Relaxed point defects in WCuAgTe4 (I222)

Each is one defect in a periodic cell, named by the atoms that it adds and removes. Nearby atoms may have rearranged, and its site needn't be the most stable one. Unless it was free, the lattice is the bulk crystal's, which may come from another functional.

One Cu vacancy (Ag9Cu8Te36W9), relaxed in r2SCAN+rVV10:
62
Lattice="0 0 -11.7542 -8.6636 -9.1292 5.8771 -8.6636 9.1292 -5.8771" pbc="T T T"
Te -10.083 4.715 -13.368
Te -7.245 7.473 -13.366
Ag -11.544 3.032 -11.775
Ag -5.776 3.052 -11.754
W -11.548 6.085 -11.749
Cu -8.661 6.09 -11.749
Te -13.055 -1.32 -10.23
Te -15.824 1.32 -10.23
Te -7.236 -1.384 -10.142
Te -1.493 -1.403 -10.136
Te -10.058 1.403 -10.136
Te -4.315 1.384 -10.142
Te -7.232 4.715 -10.132
Te -10.083 7.466 -10.132
Te -12.983 -4.414 -7.499
Te -7.204 -4.439 -7.481
Te -10.132 -1.663 -7.5
Te -4.352 -1.662 -7.482
Te -12.97 1.656 -7.489
Te -7.199 1.662 -7.482
Te -10.132 4.415 -7.491
Te -4.347 4.439 -7.481
Ag -8.671 -6.097 -5.856
Cu -5.776 -3.051 -5.877
W -14.439 -3.034 -5.877
Cu -11.554 -3.04 -5.883
W -8.667 -3.044 -5.882
Ag -14.439 0 -5.877
Ag -8.676 0 -5.877
Ag -2.875 0 -5.877
W -14.439 3.034 -5.877
Cu -11.554 3.04 -5.872
W -8.667 3.044 -5.872
Cu -5.776 3.051 -5.877
Ag -8.671 6.097 -5.898
Te -10.132 -4.415 -4.263
Te -4.347 -4.439 -4.273
Te -12.97 -1.656 -4.265
Te -7.199 -1.662 -4.272
Te -10.132 1.663 -4.255
Te -4.352 1.662 -4.272
Te -12.983 4.414 -4.255
Te -7.204 4.439 -4.273
Te -10.083 -7.466 -1.622
Te -7.232 -4.715 -1.622
Te -10.058 -1.403 -1.618
Te -4.315 -1.384 -1.613
Te -7.236 1.384 -1.613
Te -1.493 1.403 -1.618
Te -15.824 -1.32 -1.525
Te -13.055 1.32 -1.525
W -11.548 -6.085 -0.005
Cu -8.661 -6.09 -0.006
Ag -5.776 -3.052 0
Ag -11.544 -3.032 0.021
W -11.518 0 0
Cu -8.652 0 0
W -5.776 0 0
Cu -2.899 0 0
W -0.034 0 0
Te -7.245 -7.473 1.612
Te -10.083 -4.715 1.614
